Relaxed structures from a DFT study of Ag on Al's site at the 1/2⟨110⟩ edge dislocation in Al (Fm-3m)

They can include metastable forms and reference structures, such as a clean host or a free molecule. Learned potentials proposed many of the starting structures, and made any amorphous part.

The host alone in the dipole's cell (Al744), relaxed in PBEsol:
744
Lattice="44.2214 0 0 0.0733 27.8419 2.4589 0 0 9.8355" pbc="T T T"
Al 5.705 1.381 0.748
Al 17.616 1.38 0.744
Al 8.663 1.494 0.717
Al 11.652 1.538 0.703
Al 14.649 1.496 0.713
Al 35.269 0.74 0.849
Al 29.391 0.795 0.841
Al 38.202 0.826 0.834
Al 26.455 0.918 0.82
Al 41.128 0.952 0.814
Al 23.516 1.069 0.798
Al 44.055 1.094 0.795
Al 2.763 1.239 0.775
Al 20.571 1.227 0.774
Al 29.549 7.71 0.784
Al 32.381 7.662 0.786
Al 35.214 7.671 0.785
Al 38.048 7.735 0.78
Al 26.724 7.805 0.78
Al 40.876 7.838 0.775
Al 23.914 7.932 0.781
Al 43.689 7.966 0.775
Al 2.254 8.104 0.787
Al 21.132 8.079 0.794
Al 18.395 8.247 0.841
Al 4.997 8.258 0.827
Al 32.329 0.727 0.852
Al 7.69 8.405 0.917
Al 15.707 8.394 0.939
Al 10.361 8.413 1.019
Al 13.035 8.398 1.03
Al 7.086 3.719 1.524
Al 16.238 3.718 1.517
Al 10.112 3.793 1.476
Al 13.195 3.79 1.47
Al 31.077 17.03 1.533
Al 33.796 17.014 1.524
Al 36.521 17.031 1.548
Al 33.798 3.027 1.644
Al 27.995 3.139 1.628
Al 30.898 3.051 1.641
Al 36.697 3.073 1.636
Al 39.597 3.172 1.621
Al 25.085 3.265 1.61
Al 42.499 3.298 1.605
Al 1.188 3.435 1.587
Al 22.165 3.411 1.589
Al 4.118 3.578 1.563
Al 19.221 3.568 1.561
Al 30.993 10.008 1.591
Al 33.797 9.988 1.591
Al 36.603 10.023 1.591
Al 28.194 10.083 1.593
Al 39.406 10.11 1.591
Al 25.406 10.202 1.598
Al 42.198 10.234 1.595
Al 0.751 10.38 1.605
Al 22.637 10.352 1.61
Al 3.504 10.538 1.625
Al 19.889 10.521 1.634
Al 28.343 17.109 1.567
Al 39.257 17.136 1.586
Al 25.609 17.272 1.602
Al 41.995 17.297 1.618
Al 22.864 17.443 1.628
Al 0.53 17.454 1.637
Al 3.307 17.599 1.646
Al 20.097 17.596 1.641
Al 6.101 17.719 1.649
Al 17.312 17.719 1.646
Al 8.905 17.799 1.649
Al 11.71 17.828 1.649
Al 14.514 17.8 1.648
Al 6.241 10.697 1.658
Al 17.155 10.688 1.668
Al 8.977 10.79 1.696
Al 11.7 10.8 1.716
Al 14.421 10.78 1.704
Al 11.655 6.036 2.095
Al 8.524 6.027 2.199
Al 14.783 6.018 2.172
Al 32.455 19.421 2.204
Al 35.129 19.397 2.23
Al 5.454 5.922 2.335
Al 17.883 5.912 2.322
Al 29.784 19.413 2.287
Al 37.801 19.423 2.337
Al 32.365 5.342 2.441
Al 29.497 5.393 2.436
Al 35.23 5.352 2.438
Al 38.097 5.42 2.431
Al 26.625 5.492 2.425
Al 40.967 5.527 2.42
Al 23.746 5.62 2.411
Al 43.842 5.652 2.407
Al 2.512 5.784 2.388
Al 20.845 5.761 2.386
Al 32.405 12.326 2.394
Al 35.186 12.332 2.396
Al 29.627 12.377 2.4
Al 37.968 12.394 2.403
Al 26.855 12.482 2.409
Al 40.745 12.508 2.413
Al 24.095 12.63 2.425
Al 43.511 12.657 2.426
Al 2.047 12.819 2.445
Al 21.346 12.799 2.447
Al 27.1 19.546 2.389
Al 40.499 19.578 2.42
Al 24.37 19.717 2.442
Al 1.468 26.739 2.443
Al 22.008 26.727 2.445
Al 4.394 26.88 2.424
Al 19.069 26.879 2.423
Al 7.321 27.003 2.403
Al 16.133 27.007 2.401
Al 4.802 12.976 2.467
Al 18.598 12.964 2.473
Al 7.563 13.094 2.491
Al 10.326 13.146 2.512
Al 13.083 13.143 2.515
Al 15.841 13.085 2.497
Al 43.249 19.729 2.456
Al 1.818 19.867 2.465
Al 21.593 19.865 2.458
Al 4.634 19.992 2.464
Al 18.785 19.995 2.46
Al 7.463 20.091 2.459
Al 10.297 20.148 2.455
Al 13.13 20.15 2.454
Al 15.961 20.095 2.456
Al 30.88 26.309 2.529
Al 33.88 26.278 2.536
Al 36.865 26.332 2.519
Al 27.911 26.417 2.5
Al 39.82 26.451 2.488
Al 24.955 26.568 2.469
Al 42.76 26.595 2.462
Al 22.044 1.147 3.245
Al 1.297 1.166 3.244
Al 4.233 1.311 3.221
Al 19.095 1.305 3.219
Al 7.181 1.444 3.191
Al 16.135 1.446 3.186
Al 10.153 1.526 3.166
Al 13.154 1.528 3.164
Al 30.965 7.679 3.244
Al 33.797 7.66 3.245
Al 36.631 7.697 3.241
Al 28.136 7.753 3.241
Al 39.463 7.782 3.236
Al 25.316 7.866 3.239
Al 42.285 7.9 3.233
Al 0.865 8.034 3.237
Al 22.518 8.003 3.244
Al 31.04 14.687 3.188
Al 33.796 14.664 3.183
Al 36.557 14.694 3.199
Al 28.28 14.768 3.21
Al 39.32 14.789 3.223
Al 25.527 14.91 3.235
Al 42.077 14.936 3.246
Al 33.8 0.723 3.311
Al 30.859 0.752 3.307
Al 36.737 0.776 3.302
Al 27.923 0.852 3.29
Al 39.665 0.886 3.283
Al 24.986 0.992 3.268
Al 42.591 1.023 3.263
Al 3.632 8.178 3.261
Al 19.756 8.159 3.271
Al 6.349 8.34 3.325
Al 17.047 8.333 3.343
Al 0.611 15.098 3.266
Al 22.78 15.08 3.26
Al 20.028 15.244 3.28
Al 3.373 15.254 3.282
Al 6.146 15.385 3.292
Al 17.263 15.379 3.293
Al 8.927 15.467 3.3
Al 11.709 15.494 3.305
Al 14.488 15.464 3.302
Al 26.151 21.96 3.344
Al 41.55 21.98 3.324
Al 0.233 22.114 3.297
Al 23.22 22.108 3.301
Al 3.112 22.243 3.283
Al 20.33 22.245 3.282
Al 5.983 22.359 3.272
Al 8.852 22.444 3.263
Al 14.584 22.448 3.26
Al 17.453 22.364 3.269
Al 11.718 22.477 3.258
Al 9.027 8.428 3.433
Al 38.571 21.845 3.403
Al 11.697 8.394 3.499
Al 14.37 8.41 3.452
Al 29.195 21.825 3.464
Al 32.334 21.782 3.596
Al 35.453 21.777 3.557
Al 11.652 3.796 3.923
Al 14.726 3.768 3.95
Al 2.65 3.506 4.036
Al 20.697 3.488 4.035
Al 17.735 3.647 4
Al 5.596 3.651 4.005
Al 8.59 3.769 3.958
Al 32.394 9.991 4.05
Al 35.2 9.998 4.049
Al 38.005 10.061 4.05
Al 32.438 17.019 3.983
Al 35.156 17.015 3.991
Al 29.711 17.058 4.007
Al 37.889 17.071 4.026
Al 26.977 17.185 4.044
Al 32.349 3.03 4.102
Al 35.248 3.042 4.1
Al 29.447 3.089 4.094
Al 38.147 3.118 4.088
Al 26.541 3.199 4.078
Al 41.048 3.233 4.072
Al 23.627 3.337 4.059
Al 43.953 3.366 4.055
Al 29.592 10.04 4.051
Al 26.798 10.138 4.054
Al 40.804 10.168 4.051
Al 24.019 10.274 4.061
Al 43.588 10.305 4.057
Al 21.261 10.434 4.079
Al 2.13 10.458 4.072
Al 4.874 10.62 4.099
Al 18.521 10.609 4.109
Al 15.787 10.747 4.146
Al 7.609 10.757 4.136
Al 40.624 17.215 4.062
Al 24.239 17.359 4.075
Al 43.37 17.377 4.088
Al 1.916 17.529 4.101
Al 21.483 17.522 4.094
Al 4.702 17.663 4.107
Al 18.707 17.662 4.103
Al 7.502 17.765 4.108
Al 10.308 17.821 4.108
Al 13.113 17.821 4.108
Al 15.914 17.766 4.106
Al 39.931 24.182 4.148
Al 24.828 24.307 4.126
Al 42.873 24.327 4.119
Al 1.568 24.466 4.1
Al 21.895 24.46 4.101
Al 4.472 24.598 4.084
Al 18.979 24.6 4.082
Al 7.372 24.71 4.068
Al 16.073 24.715 4.065
Al 10.271 24.779 4.057
Al 13.17 24.781 4.056
Al 10.341 10.801 4.169
Al 13.059 10.794 4.173
Al 30.812 24.04 4.214
Al 33.891 24.019 4.233
Al 27.795 24.149 4.163
Al 36.945 24.056 4.193
Al 10.096 6.039 4.586
Al 13.213 6.032 4.57
Al 6.968 5.985 4.738
Al 16.353 5.978 4.715
Al 31.12 19.407 4.694
Al 33.793 19.418 4.661
Al 36.464 19.388 4.739
Al 19.376 5.836 4.822
Al 3.973 5.853 4.828
Al 28.445 19.463 4.802
Al 39.144 19.495 4.844
Al 11.725 27.094 4.846
Al 33.797 5.339 4.899
Al 28.062 5.438 4.89
Al 30.931 5.361 4.898
Al 36.663 5.38 4.894
Al 39.532 5.47 4.885
Al 25.187 5.554 4.878
Al 42.404 5.588 4.873
Al 1.063 5.718 4.858
Al 22.299 5.689 4.859
Al 31.016 12.344 4.855
Al 33.795 12.322 4.853
Al 28.24 12.422 4.863
Al 36.577 12.356 4.858
Al 39.358 12.445 4.867
Al 25.474 12.552 4.875
Al 42.129 12.58 4.878
Al 0.669 12.738 4.894
Al 22.72 12.714 4.894
Al 3.424 12.899 4.914
Al 19.973 12.884 4.919
Al 6.181 13.042 4.938
Al 17.221 13.032 4.944
Al 25.741 19.634 4.88
Al 41.868 19.656 4.901
Al 0.419 19.799 4.922
Al 22.986 19.793 4.912
Al 3.224 19.931 4.924
Al 20.192 19.933 4.919
Al 6.047 20.046 4.921
Al 8.88 20.126 4.916
Al 14.546 20.129 4.913
Al 17.374 20.05 4.917
Al 11.714 20.156 4.913
Al 26.432 26.49 4.942
Al 41.292 26.522 4.933
Al 23.48 26.648 4.915
Al 44.226 26.667 4.911
Al 2.931 26.811 4.892
Al 20.538 26.804 4.893
Al 5.857 26.945 4.872
Al 17.601 26.947 4.87
Al 8.787 27.05 4.854
Al 14.665 27.054 4.852
Al 8.945 13.128 4.961
Al 14.462 13.121 4.967
Al 11.705 13.151 4.976
Al 32.377 26.282 4.994
Al 35.378 26.295 4.989
Al 29.393 26.355 4.975
Al 38.345 26.386 4.963
Al 8.663 1.494 5.635
Al 11.652 1.538 5.621
Al 14.649 1.496 5.631
Al 32.418 14.669 5.641
Al 35.175 14.672 5.648
Al 26.455 0.918 5.738
Al 41.128 0.952 5.731
Al 23.516 1.069 5.715
Al 44.055 1.094 5.713
Al 2.763 1.239 5.692
Al 20.571 1.227 5.692
Al 5.705 1.381 5.666
Al 17.616 1.38 5.662
Al 29.549 7.71 5.702
Al 32.381 7.662 5.704
Al 35.214 7.671 5.702
Al 38.048 7.734 5.697
Al 26.724 7.805 5.698
Al 40.876 7.838 5.693
Al 23.914 7.932 5.698
Al 43.689 7.965 5.693
Al 2.254 8.104 5.704
Al 21.132 8.079 5.712
Al 4.997 8.258 5.745
Al 29.66 14.719 5.657
Al 37.939 14.733 5.67
Al 26.902 14.832 5.681
Al 40.699 14.858 5.693
Al 24.153 14.994 5.707
Al 43.454 15.017 5.716
Al 1.991 15.178 5.733
Al 21.405 15.164 5.73
Al 4.758 15.324 5.746
Al 18.647 15.317 5.746
Al 1.674 22.179 5.748
Al 21.772 22.178 5.749
Al 4.548 22.303 5.736
Al 18.891 22.308 5.734
Al 7.418 22.406 5.726
Al 16.018 22.412 5.723
Al 10.285 22.468 5.719
Al 13.15 22.47 5.717
Al 32.329 0.727 5.77
Al 35.269 0.74 5.767
Al 29.391 0.795 5.758
Al 38.202 0.826 5.752
Al 18.395 8.247 5.759
Al 7.69 8.405 5.835
Al 7.536 15.432 5.755
Al 15.877 15.428 5.757
Al 10.318 15.487 5.762
Al 13.099 15.486 5.763
Al 27.652 21.885 5.85
Al 40.075 21.911 5.812
Al 24.677 22.035 5.776
Al 43.008 22.048 5.766
Al 10.361 8.412 5.937
Al 13.035 8.397 5.948
Al 15.707 8.394 5.856
Al 37.025 21.796 5.938
Al 30.769 21.792 6.004
Al 33.892 21.778 6.059
Al 7.086 3.719 6.442
Al 16.238 3.718 6.435
Al 10.112 3.792 6.393
Al 13.195 3.789 6.388
Al 33.796 17.014 6.442
Al 27.995 3.139 6.546
Al 39.597 3.172 6.539
Al 25.085 3.265 6.528
Al 42.499 3.298 6.522
Al 1.188 3.435 6.505
Al 22.165 3.411 6.507
Al 4.118 3.578 6.481
Al 19.221 3.568 6.479
Al 30.993 10.008 6.509
Al 33.797 9.988 6.508
Al 36.603 10.023 6.508
Al 28.194 10.083 6.511
Al 39.406 10.11 6.509
Al 25.407 10.202 6.515
Al 42.198 10.234 6.512
Al 0.751 10.38 6.522
Al 22.637 10.352 6.528
Al 3.504 10.538 6.543
Al 31.077 17.03 6.45
Al 36.521 17.031 6.466
Al 28.343 17.109 6.484
Al 39.257 17.136 6.504
Al 25.609 17.272 6.52
Al 41.995 17.297 6.536
Al 22.864 17.443 6.545
Al 5.922 24.658 6.534
Al 17.525 24.662 6.532
Al 8.822 24.751 6.52
Al 11.721 24.789 6.514
Al 14.621 24.756 6.518
Al 33.798 3.027 6.561
Al 30.898 3.051 6.558
Al 36.697 3.073 6.554
Al 19.889 10.521 6.551
Al 6.241 10.697 6.576
Al 17.155 10.689 6.586
Al 8.977 10.79 6.614
Al 11.7 10.8 6.634
Al 14.421 10.78 6.622
Al 0.53 17.454 6.555
Al 3.307 17.599 6.564
Al 20.097 17.596 6.559
Al 6.101 17.719 6.566
Al 17.312 17.719 6.564
Al 8.905 17.799 6.567
Al 11.71 17.828 6.567
Al 14.514 17.8 6.566
Al 29.295 24.082 6.647
Al 38.444 24.113 6.628
Al 26.306 24.227 6.601
Al 41.407 24.255 6.59
Al 0.112 24.397 6.568
Al 23.358 24.385 6.571
Al 3.021 24.534 6.551
Al 20.436 24.532 6.55
Al 32.347 24.023 6.691
Al 35.428 24.026 6.677
Al 11.655 6.036 7.013
Al 8.525 6.027 7.116
Al 14.782 6.018 7.09
Al 32.455 19.421 7.122
Al 35.129 19.397 7.148
Al 17.883 5.912 7.24
Al 29.784 19.413 7.205
Al 38.097 5.42 7.348
Al 26.625 5.492 7.343
Al 40.967 5.527 7.338
Al 23.746 5.62 7.328
Al 43.842 5.652 7.325
Al 2.512 5.784 7.306
Al 20.845 5.761 7.304
Al 5.454 5.922 7.253
Al 32.405 12.326 7.312
Al 35.186 12.332 7.314
Al 29.627 12.377 7.317
Al 37.968 12.394 7.321
Al 26.855 12.481 7.327
Al 40.745 12.508 7.33
Al 24.095 12.63 7.343
Al 43.511 12.657 7.344
Al 37.801 19.423 7.254
Al 27.1 19.546 7.307
Al 40.499 19.578 7.338
Al 4.394 26.88 7.341
Al 19.069 26.879 7.34
Al 7.321 27.003 7.321
Al 16.133 27.007 7.319
Al 10.255 27.081 7.307
Al 13.195 27.084 7.306
Al 32.365 5.342 7.358
Al 29.497 5.393 7.354
Al 35.23 5.352 7.356
Al 2.047 12.819 7.362
Al 21.346 12.799 7.365
Al 4.802 12.976 7.385
Al 18.598 12.964 7.391
Al 7.563 13.094 7.408
Al 10.326 13.146 7.43
Al 13.083 13.143 7.433
Al 15.841 13.085 7.415
Al 24.37 19.717 7.359
Al 43.249 19.729 7.374
Al 1.818 19.867 7.383
Al 21.593 19.865 7.376
Al 4.634 19.992 7.382
Al 18.785 19.995 7.377
Al 7.463 20.091 7.377
Al 10.297 20.148 7.373
Al 13.13 20.15 7.371
Al 15.961 20.095 7.374
Al 30.88 26.309 7.447
Al 36.865 26.332 7.437
Al 27.911 26.417 7.418
Al 39.82 26.451 7.406
Al 24.955 26.568 7.387
Al 42.76 26.595 7.38
Al 1.468 26.739 7.36
Al 22.008 26.727 7.363
Al 33.88 26.278 7.454
Al 4.233 1.311 8.139
Al 19.095 1.305 8.137
Al 7.181 1.444 8.109
Al 16.135 1.446 8.104
Al 10.153 1.526 8.084
Al 13.154 1.528 8.082
Al 31.04 14.687 8.106
Al 33.796 14.664 8.1
Al 36.557 14.694 8.117
Al 28.28 14.768 8.128
Al 39.32 14.789 8.141
Al 33.8 0.723 8.229
Al 30.859 0.752 8.225
Al 36.737 0.776 8.219
Al 27.923 0.852 8.208
Al 39.665 0.886 8.2
Al 24.986 0.992 8.185
Al 42.591 1.022 8.181
Al 22.044 1.147 8.163
Al 1.297 1.166 8.162
Al 30.965 7.68 8.162
Al 33.797 7.66 8.163
Al 36.631 7.697 8.159
Al 28.136 7.753 8.159
Al 39.463 7.782 8.154
Al 25.316 7.866 8.156
Al 42.285 7.9 8.151
Al 0.865 8.034 8.155
Al 22.518 8.003 8.161
Al 3.632 8.178 8.179
Al 19.757 8.159 8.189
Al 6.349 8.34 8.242
Al 25.527 14.91 8.153
Al 42.077 14.936 8.164
Al 0.611 15.098 8.184
Al 22.78 15.08 8.178
Al 20.028 15.244 8.198
Al 3.373 15.254 8.199
Al 6.146 15.385 8.21
Al 17.263 15.379 8.211
Al 8.927 15.467 8.218
Al 11.709 15.494 8.222
Al 14.488 15.464 8.219
Al 41.55 21.98 8.242
Al 0.233 22.114 8.215
Al 23.22 22.108 8.219
Al 3.112 22.243 8.201
Al 20.33 22.245 8.2
Al 5.983 22.359 8.189
Al 8.852 22.444 8.18
Al 14.584 22.448 8.178
Al 17.453 22.364 8.187
Al 11.718 22.477 8.176
Al 17.047 8.334 8.261
Al 38.571 21.845 8.321
Al 26.151 21.96 8.262
Al 9.026 8.428 8.35
Al 11.697 8.394 8.417
Al 14.37 8.41 8.369
Al 29.195 21.825 8.382
Al 32.334 21.782 8.514
Al 35.453 21.777 8.474
Al 11.652 3.796 8.841
Al 17.735 3.647 8.917
Al 5.596 3.651 8.923
Al 8.59 3.769 8.875
Al 14.726 3.768 8.867
Al 32.438 17.019 8.901
Al 35.156 17.015 8.909
Al 29.711 17.058 8.925
Al 37.889 17.071 8.944
Al 32.349 3.03 9.02
Al 35.248 3.042 9.018
Al 29.447 3.089 9.012
Al 38.147 3.118 9.006
Al 26.541 3.199 8.996
Al 41.048 3.233 8.99
Al 23.627 3.337 8.976
Al 43.953 3.366 8.973
Al 2.649 3.506 8.953
Al 20.697 3.488 8.953
Al 29.592 10.04 8.969
Al 32.394 9.991 8.967
Al 35.2 9.998 8.967
Al 26.798 10.138 8.971
Al 38.005 10.061 8.967
Al 40.804 10.168 8.969
Al 24.019 10.274 8.979
Al 43.588 10.305 8.975
Al 21.261 10.434 8.997
Al 2.13 10.458 8.99
Al 4.874 10.62 9.017
Al 18.521 10.609 9.027
Al 26.976 17.185 8.962
Al 40.624 17.215 8.98
Al 24.239 17.359 8.993
Al 43.37 17.377 9.006
Al 1.916 17.529 9.019
Al 21.483 17.522 9.012
Al 4.702 17.663 9.024
Al 18.707 17.662 9.021
Al 7.502 17.765 9.026
Al 10.308 17.821 9.026
Al 13.113 17.821 9.026
Al 15.914 17.766 9.024
Al 24.828 24.307 9.044
Al 42.873 24.327 9.037
Al 1.568 24.466 9.018
Al 21.895 24.46 9.019
Al 4.472 24.598 9.001
Al 18.979 24.6 8.999
Al 7.372 24.71 8.985
Al 16.073 24.715 8.983
Al 10.271 24.779 8.974
Al 13.17 24.781 8.973
Al 15.787 10.747 9.064
Al 7.609 10.757 9.054
Al 10.341 10.801 9.087
Al 13.059 10.794 9.091
Al 30.812 24.04 9.132
Al 27.795 24.149 9.081
Al 36.944 24.056 9.111
Al 39.931 24.182 9.065
Al 33.891 24.019 9.151
Al 10.095 6.039 9.503
Al 13.213 6.032 9.488
Al 16.352 5.978 9.632
Al 31.119 19.407 9.612
Al 33.793 19.418 9.579
Al 19.376 5.836 9.739
Al 3.973 5.853 9.745
Al 6.968 5.985 9.655
Al 36.464 19.388 9.657
Al 28.445 19.462 9.719
Al 33.797 5.339 9.817
Al 28.062 5.438 9.808
Al 30.931 5.361 9.816
Al 36.663 5.38 9.812
Al 39.532 5.47 9.802
Al 25.187 5.554 9.795
Al 42.404 5.588 9.791
Al 1.063 5.718 9.776
Al 22.299 5.689 9.777
Al 31.016 12.344 9.773
Al 33.795 12.322 9.771
Al 28.24 12.422 9.781
Al 36.577 12.356 9.776
Al 39.358 12.445 9.784
Al 25.474 12.552 9.793
Al 42.129 12.58 9.795
Al 0.669 12.738 9.811
Al 22.72 12.714 9.812
Al 3.424 12.899 9.832
Al 19.973 12.884 9.837
Al 39.144 19.495 9.762
Al 25.742 19.634 9.798
Al 41.868 19.656 9.819
Al 0.419 19.799 9.839
Al 22.986 19.793 9.83
Al 3.224 19.931 9.842
Al 20.192 19.933 9.837
Al 6.047 20.046 9.839
Al 8.88 20.126 9.833
Al 14.546 20.129 9.831
Al 17.374 20.05 9.835
Al 11.714 20.156 9.83
Al 23.48 26.648 9.833
Al 44.226 26.667 9.829
Al 2.931 26.81 9.81
Al 20.538 26.804 9.81
Al 5.857 26.945 9.79
Al 17.601 26.947 9.788
Al 8.787 27.05 9.772
Al 11.725 27.093 9.764
Al 14.665 27.054 9.77
Al 6.181 13.042 9.855
Al 17.221 13.032 9.862
Al 8.945 13.128 9.879
Al 14.462 13.121 9.884
Al 11.705 13.151 9.893
Al 32.378 26.282 9.912
Al 35.378 26.295 9.907
Al 29.393 26.355 9.893
Al 38.345 26.386 9.88
Al 26.432 26.49 9.86
Al 41.292 26.522 9.851
Al 29.66 14.719 10.575
Al 32.418 14.669 10.559
Al 35.175 14.672 10.565
Al 37.939 14.733 10.588
Al 26.902 14.833 10.599
Al 40.699 14.858 10.611
Al 24.154 14.994 10.625
Al 43.454 15.017 10.633
Al 21.405 15.164 10.648
Al 7.418 22.406 10.643
Al 16.018 22.412 10.64
Al 10.285 22.468 10.636
Al 13.15 22.47 10.635
Al 1.991 15.178 10.651
Al 4.758 15.324 10.664
Al 18.647 15.317 10.664
Al 7.536 15.433 10.673
Al 15.877 15.428 10.675
Al 10.318 15.487 10.68
Al 13.099 15.486 10.681
Al 40.076 21.911 10.729
Al 24.677 22.035 10.694
Al 43.008 22.048 10.684
Al 1.674 22.179 10.666
Al 21.772 22.178 10.667
Al 4.548 22.303 10.654
Al 18.891 22.308 10.651
Al 27.652 21.885 10.768
Al 30.769 21.792 10.922
Al 37.025 21.796 10.856
Al 33.892 21.778 10.977
Al 17.525 24.662 11.449
Al 8.822 24.751 11.438
Al 11.721 24.789 11.431
Al 14.621 24.756 11.436
Al 38.444 24.112 11.545
Al 26.306 24.227 11.519
Al 41.407 24.255 11.508
Al 0.112 24.397 11.486
Al 23.358 24.385 11.489
Al 3.021 24.534 11.469
Al 20.436 24.532 11.468
Al 5.922 24.658 11.452
Al 32.348 24.023 11.608
Al 35.427 24.026 11.595
Al 29.295 24.082 11.565
Al 10.255 27.081 12.225
Al 13.195 27.084 12.224
